Relaxed crystal structures

CoCrO4 (Cmcm), relaxed in PBE:
{"group": "Cmcm", "cell": {"a": 5.514, "b": 8.252, "c": 6.303}, "sites": [["Co", "4a", 0, 0, 0], ["Cr", "4c", 0, 0.3532, 0.25], ["O", "8f", 0, 0.2354, 0.0417], ["O", "8g", 0.258, 0.47, 0.25]]}

GdAsO4 (Cmcm), relaxed in PBE:
{"group": "Cmcm", "cell": {"a": 5.734, "b": 8.591, "c": 7.605}, "sites": [["Gd", "4a", 0, 0, 0], ["As", "4c", 0, 0.3604, 0.25], ["O", "8f", 0, 0.2575, 0.0612], ["O", "8g", 0.2499, 0.4742, 0.25]]}

EuSO4 (Cmcm), relaxed in PBE:
{"group": "Cmcm", "cell": {"a": 5.501, "b": 8.609, "c": 8.259}, "sites": [["Eu", "4a", 0, 0, 0], ["S", "4c", 0, 0.3708, 0.25], ["O", "8f", 0, 0.2762, 0.0994], ["O", "8g", 0.2236, 0.4722, 0.25]]}

BeMnF4 (Cmcm), relaxed in PBE:
{"group": "Cmcm", "cell": {"a": 5.425, "b": 8.117, "c": 6.898}, "sites": [["Mn", "4a", 0, 0, 0], ["Be", "4c", 0, 0.3505, 0.25], ["F", "8f", 0, 0.2445, 0.0643], ["F", "8g", 0.2416, 0.4628, 0.25]]}

EuBeF4 (Cmcm), relaxed in PBE:
{"group": "Cmcm", "cell": {"a": 5.489, "b": 8.339, "c": 8.217}, "sites": [["Eu", "4a", 0, 0, 0], ["Be", "4c", 0, 0.3772, 0.25], ["F", "8f", 0, 0.2809, 0.0884], ["F", "8g", 0.238, 0.4837, 0.25]]}

EuMnCl4 (Cmcm), relaxed in PBE:
{"group": "Cmcm", "cell": {"a": 7.665, "b": 10.869, "c": 9.032}, "sites": [["Eu", "4a", 0, 0, 0], ["Mn", "4c", 0, 0.3615, 0.25], ["Cl", "8f", 0, 0.2598, 0.0243], ["Cl", "8g", 0.2576, 0.4909, 0.25]]}

FeSO4 (Cmcm), relaxed in PBE:
{"group": "Cmcm", "cell": {"a": 5.309, "b": 8.116, "c": 6.741}, "sites": [["Fe", "4a", 0, 0, 0], ["S", "4c", 0, 0.3433, 0.25], ["O", "8f", 0, 0.2418, 0.0671], ["O", "8g", 0.2328, 0.4505, 0.25]]}

BeFeF4 (Cmcm), relaxed in PBE:
{"group": "Cmcm", "cell": {"a": 5.378, "b": 8.071, "c": 6.775}, "sites": [["Fe", "4a", 0, 0, 0], ["Be", "4c", 0, 0.3472, 0.25], ["F", "8f", 0, 0.2366, 0.0619], ["F", "8g", 0.2433, 0.4578, 0.25]]}

MnCrO4 (Cmcm), relaxed in PBE:
{"group": "Cmcm", "cell": {"a": 5.586, "b": 8.235, "c": 6.482}, "sites": [["Mn", "4a", 0, 0, 0], ["Cr", "4c", 0, 0.3533, 0.25], ["O", "8f", 0, 0.2344, 0.0438], ["O", "8g", 0.2554, 0.468, 0.25]]}

EuBeH4 (Cmcm), relaxed in PBE:
{"group": "Cmcm", "cell": {"a": 4.546, "b": 7.085, "c": 8.094}, "sites": [["Eu", "4a", 0, 0, 0], ["Be", "4c", 0, 0.4208, 0.25], ["H", "8f", 0, 0.3301, 0.086], ["H", "8g", 0.2529, 0.5379, 0.25]]}
